Relaxed crystal structures

Mn3Fe3Si2 (R3m), relaxed in r2SCAN:
{"group": "R3m", "cell": {"a": 4.06, "c": 20.027}, "sites": [["Mn", "3a", 0, 0, 0], ["Mn", "3a", 0, 0, 0.2507], ["Mn", "3a", 0, 0, 0.5034], ["Fe", "3a", 0, 0, 0.1233], ["Fe", "3a", 0, 0, 0.6299], ["Fe", "3a", 0, 0, 0.7539], ["Si", "3a", 0, 0, 0.3774], ["Si", "3a", 0, 0, 0.8768]]}

Mn3Cu2As3 (I4/mmm), relaxed in r2SCAN:
{"group": "I4/mmm", "cell": {"a": 3.761, "c": 18.261}, "sites": [["Mn", "2a", 0, 0, 0], ["Mn", "4e", 0, 0, 0.3637], ["Cu", "4d", 0, 0.5, 0.25], ["As", "2b", 0, 0, 0.5], ["As", "4e", 0, 0, 0.1556]]}

Cr2Mn3As3 (I4/mmm), relaxed in r2SCAN:
{"group": "I4/mmm", "cell": {"a": 3.817, "c": 18.573}, "sites": [["Mn", "2a", 0, 0, 0], ["Mn", "4e", 0, 0, 0.367], ["Cr", "4d", 0, 0.5, 0.25], ["As", "2b", 0, 0, 0.5], ["As", "4e", 0, 0, 0.1553]]}

Li3Mn3Sb2 (Cm), relaxed in r2SCAN:
{"group": "Cm", "cell": {"a": 8.381, "b": 4.261, "c": 8.676, "beta": 118.84}, "sites": [["Li", "2a", 0, 0, 0], ["Li", "2a", 0.2577, 0, 0.8595], ["Li", "2a", 0.5175, 0, 0.7283], ["Mn", "2a", 0.0096, 0, 0.464], ["Mn", "2a", 0.2707, 0, 0.3692], ["Mn", "2a", 0.5128, 0, 0.2554], ["Sb", "2a", 0.74, 0, 0.1052], ["Sb", "2a", 0.7767, 0, 0.6179]]}

Li3Mn3Sn2 (C2/m), relaxed in r2SCAN:
{"group": "C2/m", "cell": {"a": 7.997, "b": 4.416, "c": 9.124, "beta": 122.47}, "sites": [["Mn", "2a", 0, 0, 0], ["Mn", "4i", 0.7564, 0, 0.1201], ["Sn", "4i", 0.5099, 0, 0.2512], ["Li", "4i", 0.2547, 0, 0.3712], ["Li", "2c", 0, 0, 0.5]]}

Li3Mn3Ge2 (P-4m2), relaxed in r2SCAN:
{"group": "P-4m2", "cell": {"a": 4.353, "c": 6.05}, "sites": [["Mn", "1a", 0, 0, 0], ["Mn", "1b", 0.5, 0.5, 0], ["Mn", "1c", 0.5, 0.5, 0.5], ["Li", "1d", 0, 0, 0.5], ["Ge", "2g", 0, 0.5, 0.2454], ["Li", "2g", 0, 0.5, 0.7462]]}

Li3Mn3Sn2 (Pn-3m), relaxed in r2SCAN:
{"group": "Pn-3m", "origin": 2, "cell": {"a": 6.506}, "sites": [["Mn", "6d", 0.25, 0.75, 0.75], ["Li", "2a", 0.25, 0.25, 0.25], ["Sn", "4b", 0, 0, 0], ["Li", "4c", 0.5, 0.5, 0.5]]}

Li3Mn3Sn2 (Cmmm), relaxed in r2SCAN:
{"group": "Cmmm", "cell": {"a": 9.217, "b": 9.37, "c": 6.326}, "sites": [["Li", "4g", 0.2374, 0, 0], ["Li", "4j", 0, 0.2592, 0.5], ["Li", "4k", 0, 0, 0.2648], ["Mn", "4l", 0, 0.5, 0.2293], ["Mn", "8m", 0.25, 0.25, 0.2587], ["Sn", "4h", 0.26, 0, 0.5], ["Sn", "4i", 0, 0.2443, 0]]}

Li3Mn3Sn2 (P4mm), relaxed in r2SCAN:
{"group": "P4mm", "cell": {"a": 4.49, "c": 6.771}, "sites": [["Mn", "2c", 0.5, 0, 0], ["Mn", "1b", 0.5, 0.5, 0.2283], ["Sn", "1a", 0, 0, 0.2556], ["Sn", "1b", 0.5, 0.5, 0.7499], ["Li", "2c", 0.5, 0, 0.4998], ["Li", "1a", 0, 0, 0.7389]]}

Li3Mn3Sn2 (P-3m1), relaxed in r2SCAN:
{"group": "P-3m1", "cell": {"a": 5.847, "c": 9.396}, "sites": [["Mn", "6i", 0.838, 0.162, 0.1243], ["Sn", "2d", "1/3", "2/3", 0.1215], ["Li", "6i", 0.8289, 0.1711, 0.625], ["Sn", "2d", "1/3", "2/3", 0.6352]]}
